Relaxed structures: Fm-3m TiC(100) on F-43m AgI(110)

10 cells of TiC(100) on 3 of AgI(110), with [01-3] along [001]; the film is strained by +1.0% and −4.8% in the plane and +1.1% along its normal. The learned potential PET-MAD placed the film on the substrate, for up to three pairs of terminations. DFT then relaxed up to 6 Å on each side of the interface, with the rest of the substrate held and the rest of the film rigid, and the same atoms of each slab alone.

The interface (24 Ag, 60 C, 24 I and 60 Ti atoms), relaxed in r2SCAN+rVV10:
168
Lattice="0 6.5123 0 -13.8147 0 0 0 0 43.2" pbc="T T F"
I -9.605 1.716 6.739
I -5 1.716 6.739
I -0.395 1.716 6.739
Ag -11.945 2.559 8.07
Ag -7.34 2.559 8.07
Ag -2.736 2.559 8.07
Ag -13.541 0.201 8.966
Ag -8.937 0.201 8.966
Ag -4.332 0.201 8.966
I -11.331 5.031 9.247
I -6.726 5.031 9.247
I -2.121 5.031 9.247
I -9.21 1.628 11.445
I -4.605 1.628 11.445
I 0 1.628 11.445
Ag -11.512 3.256 11.445
Ag -6.907 3.256 11.445
Ag -2.302 3.256 11.445
Ag -9.21 0 13.748
Ag -4.605 0 13.748
Ag 0 0 13.748
I -11.512 4.884 13.748
I -6.907 4.884 13.748
I -2.302 4.884 13.748
I -9.21 1.628 16.05
I -4.605 1.628 16.05
I 0 1.628 16.05
Ag -11.512 3.256 16.05
Ag -6.907 3.256 16.05
Ag -2.302 3.256 16.05
Ag -9.21 0 18.352
Ag -4.605 0 18.352
Ag 0 0 18.352
I -11.512 4.884 18.352
I -6.907 4.884 18.352
I -2.302 4.884 18.352
Ag -11.398 2.956 20.413
Ag -6.618 3.227 20.636
I -8.956 1.615 20.704
I -4.372 1.586 20.743
Ag -2.021 3.221 20.675
I -13.687 1.475 20.831
I -11.214 5.045 22.348
I -2.393 5.244 22.549
I -6.63 5.119 22.64
Ag -5.452 2.36 23.247
Ag -9.579 0.832 23.29
Ag -13.62 6.232 23.262
C -5.496 2.341 25.448
C -9.633 1.034 25.472
C -2.724 1.043 25.514
C -12.395 2.341 25.52
C -8.274 3.642 25.55
C -1.337 3.628 25.546
Ti -6.189 4.319 25.549
Ti -2.048 5.588 25.522
C -13.766 6.25 25.498
Ti -11.707 0.379 25.624
Ti -4.797 0.379 25.625
Ti -7.569 1.69 25.634
Ti -0.655 1.699 25.629
Ti -10.329 3.005 25.631
Ti -3.397 2.993 25.617
Ti -13.071 4.278 25.633
C -11.01 4.939 25.613
C -4.122 4.947 25.553
C -6.878 6.27 25.593
Ti -8.941 5.577 25.654
C -11.706 0.389 27.724
C -4.796 0.392 27.715
Ti -2.726 1.03 27.747
C -7.562 1.693 27.721
C -0.655 1.682 27.719
C -10.326 2.981 27.73
C -3.424 2.99 27.71
Ti -1.347 3.65 27.749
C -13.094 4.292 27.725
C -6.181 4.289 27.719
Ti -4.107 4.943 27.741
C -8.942 5.598 27.735
C -2.034 5.596 27.713
Ti -9.639 1.037 27.777
Ti -12.396 2.334 27.768
Ti -5.487 2.347 27.76
Ti -8.242 3.639 27.762
Ti -11.018 4.944 27.772
Ti -13.792 6.244 27.752
Ti -6.868 6.244 27.759
Ti -11.713 0.384 29.926
Ti -4.798 0.385 29.92
C -9.633 1.036 29.905
C -2.727 1.037 29.903
Ti -7.56 1.687 29.925
Ti -0.659 1.688 29.919
C -12.401 2.338 29.908
C -5.49 2.339 29.898
Ti -10.324 2.99 29.925
Ti -3.415 2.99 29.92
C -8.254 3.641 29.913
C -1.35 3.64 29.906
Ti -13.092 4.293 29.923
Ti -6.177 4.293 29.918
C -11.018 4.943 29.914
C -4.108 4.945 29.907
Ti -8.943 5.594 29.926
Ti -2.04 5.594 29.915
C -13.779 6.246 29.904
C -6.868 6.247 29.911
C -11.707 0.384 32.103
C -4.8 0.384 32.103
Ti -9.635 1.037 32.091
Ti -2.728 1.037 32.091
C -7.563 1.687 32.103
C -0.656 1.687 32.103
Ti -12.398 2.339 32.091
Ti -5.491 2.339 32.091
C -10.326 2.989 32.103
C -3.418 2.989 32.103
Ti -8.254 3.642 32.091
Ti -1.346 3.642 32.091
C -13.089 4.292 32.103
C -6.181 4.292 32.103
Ti -11.017 4.944 32.091
Ti -4.109 4.944 32.091
C -8.944 5.594 32.103
C -2.037 5.594 32.103
Ti -13.779 6.247 32.091
Ti -6.872 6.247 32.091
Ti -11.707 0.386 34.253
Ti -4.8 0.386 34.253
C -9.637 1.036 34.275
C -2.729 1.036 34.275
Ti -7.562 1.688 34.253
Ti -0.655 1.688 34.253
C -12.4 2.339 34.275
C -5.492 2.339 34.275
Ti -10.325 2.991 34.253
Ti -3.418 2.991 34.253
C -8.255 3.641 34.275
C -1.348 3.641 34.275
Ti -13.088 4.293 34.253
Ti -6.181 4.293 34.253
C -11.018 4.943 34.275
C -4.111 4.943 34.275
Ti -8.944 5.596 34.253
Ti -2.037 5.596 34.253
C -13.781 6.246 34.275
C -6.874 6.246 34.275
Ti -9.635 1.037 36.366
Ti -2.728 1.037 36.366
Ti -12.398 2.339 36.366
Ti -5.491 2.339 36.366
Ti -8.254 3.642 36.366
Ti -1.347 3.642 36.366
Ti -11.017 4.944 36.366
Ti -4.109 4.944 36.366
Ti -13.78 6.247 36.366
Ti -6.872 6.247 36.366
C -11.707 0.386 36.474
C -4.8 0.386 36.474
C -7.563 1.688 36.474
C -0.655 1.688 36.474
C -10.326 2.991 36.474
C -3.418 2.991 36.474
C -13.089 4.293 36.474
C -6.181 4.293 36.474
C -8.944 5.596 36.474
C -2.037 5.596 36.474

The strained slab of Fm-3m TiC(100) alone (60 C and 60 Ti atoms), relaxed in r2SCAN+rVV10:
120
Lattice="0 6.5123 0 -13.8147 0 0 0 0 24" pbc="T T F"
C -9.637 1.03 6.513
C -2.73 1.03 6.513
C -12.4 2.333 6.513
C -5.493 2.333 6.513
C -8.256 3.635 6.513
C -1.349 3.635 6.513
C -11.019 4.938 6.513
C -4.112 4.938 6.513
C -13.782 6.24 6.513
C -6.874 6.24 6.513
Ti -11.709 0.379 6.624
Ti -4.802 0.379 6.624
Ti -7.565 1.681 6.624
Ti -0.658 1.681 6.624
Ti -10.328 2.984 6.624
Ti -3.421 2.984 6.624
Ti -13.091 4.286 6.624
Ti -6.184 4.286 6.624
Ti -8.947 5.589 6.624
Ti -2.039 5.589 6.624
C -11.709 0.379 8.72
C -4.802 0.379 8.72
C -7.565 1.681 8.72
C -0.658 1.681 8.72
C -10.328 2.984 8.72
C -3.421 2.984 8.72
C -13.091 4.286 8.72
C -6.184 4.286 8.72
C -8.947 5.589 8.72
C -2.039 5.589 8.72
Ti -9.637 1.03 8.757
Ti -2.73 1.03 8.757
Ti -12.4 2.333 8.757
Ti -5.493 2.333 8.757
Ti -8.256 3.635 8.757
Ti -1.348 3.635 8.757
Ti -11.019 4.938 8.757
Ti -4.111 4.938 8.757
Ti -13.782 6.24 8.757
Ti -6.874 6.24 8.757
Ti -11.709 0.378 10.918
Ti -4.802 0.378 10.918
C -9.637 1.03 10.9
C -2.73 1.03 10.9
Ti -7.565 1.681 10.918
Ti -0.658 1.681 10.918
C -12.4 2.332 10.9
C -5.493 2.332 10.9
Ti -10.328 2.983 10.918
Ti -3.421 2.983 10.918
C -8.256 3.634 10.9
C -1.348 3.635 10.9
Ti -13.091 4.286 10.918
Ti -6.184 4.286 10.918
C -11.019 4.937 10.9
C -4.111 4.937 10.9
Ti -8.947 5.588 10.918
Ti -2.039 5.588 10.918
C -13.782 6.239 10.9
C -6.874 6.239 10.9
C -11.709 0.378 13.097
C -4.802 0.378 13.097
Ti -9.637 1.03 13.085
Ti -2.73 1.03 13.085
C -7.565 1.68 13.097
C -0.658 1.68 13.097
Ti -12.4 2.332 13.085
Ti -5.493 2.332 13.085
C -10.328 2.983 13.097
C -3.421 2.983 13.097
Ti -8.256 3.635 13.085
Ti -1.348 3.635 13.085
C -13.091 4.285 13.097
C -6.184 4.285 13.097
Ti -11.019 4.937 13.085
Ti -4.111 4.937 13.085
C -8.946 5.588 13.097
C -2.039 5.588 13.097
Ti -13.781 6.24 13.085
Ti -6.874 6.24 13.085
Ti -11.709 0.379 15.247
Ti -4.802 0.379 15.247
Ti -7.564 1.682 15.247
Ti -0.657 1.682 15.247
Ti -10.327 2.984 15.247
Ti -3.42 2.984 15.247
Ti -13.09 4.287 15.247
Ti -6.183 4.287 15.247
Ti -8.946 5.589 15.247
Ti -2.039 5.589 15.247
C -9.639 1.029 15.269
C -2.731 1.029 15.269
C -12.402 2.332 15.269
C -5.494 2.332 15.269
C -8.257 3.634 15.269
C -1.35 3.634 15.269
C -11.02 4.937 15.269
C -4.113 4.937 15.269
C -13.783 6.239 15.269
C -6.876 6.239 15.269
Ti -9.637 1.03 17.36
Ti -2.73 1.03 17.36
Ti -12.4 2.333 17.36
Ti -5.493 2.333 17.36
Ti -8.256 3.635 17.36
Ti -1.349 3.635 17.36
Ti -11.019 4.938 17.36
Ti -4.112 4.938 17.36
Ti -13.782 6.24 17.36
Ti -6.874 6.24 17.36
C -11.709 0.379 17.469
C -4.802 0.379 17.469
C -7.565 1.682 17.469
C -0.657 1.682 17.469
C -10.328 2.984 17.469
C -3.421 2.984 17.469
C -13.091 4.287 17.469
C -6.183 4.287 17.469
C -8.946 5.589 17.469
C -2.039 5.589 17.469
